Cubic YScCd3P4 from first principles

This crystal was modelled from Sc2Hg3P4 (P-43m; itself a randomly generated crystal) by replacing 50% of the Sc by Y in an ordered pattern, then replacing Hg by Cd.

The geometry is from r2SCAN (VASP, 450 eV cutoff) under symmetry constraints. Single-point runs followed with the hybrid HSE06 (Quantum ESPRESSO). Values from PBEsol (VASP) and the machine-learned potential SevenNet-l3i5 follow a separate relaxation.

Computing times, on virtual CPUs of a shared Intel Xeon server
Method | k-points | One run
r2SCAN (VASP) | 4×4×4 | not given
r2SCAN (GPAW) | 4×4×4 | 3.3 min on 6 CPUs
PBEsol (VASP) | 4×4×4 | not given
GLLB-SC (GPAW) | 4×4×4 | 1.8 min on 2 CPUs
HSE06 (Quantum ESPRESSO) | 2×2×2 | not given
SevenNet-l3i5 | n/a | under 1 s on 1 CPU
One run is the wall time to compute the 9-atom cell from scratch, at fixed geometry with those k-points, plus any analysis of its bands, orbitals and charges, which differs between methods.

The formation energy's elemental references include orthorhombic P.

The crystal is cubic (P-43m). Its primitive cell in extended XYZ format, in Å:
9
Lattice="6.1398 0 0 0 6.1398 0 0 0 6.1398" pbc="T T T"
P 1.474 4.666 4.666
P 4.666 1.474 4.666
P 1.474 1.474 1.474
P 4.666 4.666 1.474
Y 3.07 3.07 3.07
Sc 0 0 0
Cd 0 3.07 0
Cd 0 0 3.07
Cd 3.07 0 0

Y has 4 P at 2.76 Å.

Band gap (eV): r2SCAN gives 1.36, HSE06 gives 1.70, PBEsol gives 1.06
Formation energy (eV/atom): r2SCAN gives −0.710, PBEsol gives −0.554, SevenNet-l3i5 gives −0.574
Volume per atom (Å³): r2SCAN gives 25.72, PBEsol gives 25.00, SevenNet-l3i5 gives 25.88
Mean static permittivity: PBEsol gives 13.6
Bulk modulus (GPa): PBEsol gives 66, SevenNet-l3i5 gives 66
Harmonic-mean electron mass (m_e): r2SCAN gives 0.407, PBEsol gives 0.388
Harmonic-mean hole mass (m_e): r2SCAN gives 0.36, PBEsol gives 0.33
Long-wavelength refractive index: PBEsol gives 3.14

In r2SCAN the gap is indirect; the valence edge is mainly P p; the conduction edge is mainly Sc d and Y d. GLLB-SC in the program GPAW disagrees on the band gap, giving 2.22 eV.

At 0 K, PBEsol finds no imaginary vibration at the zone centre.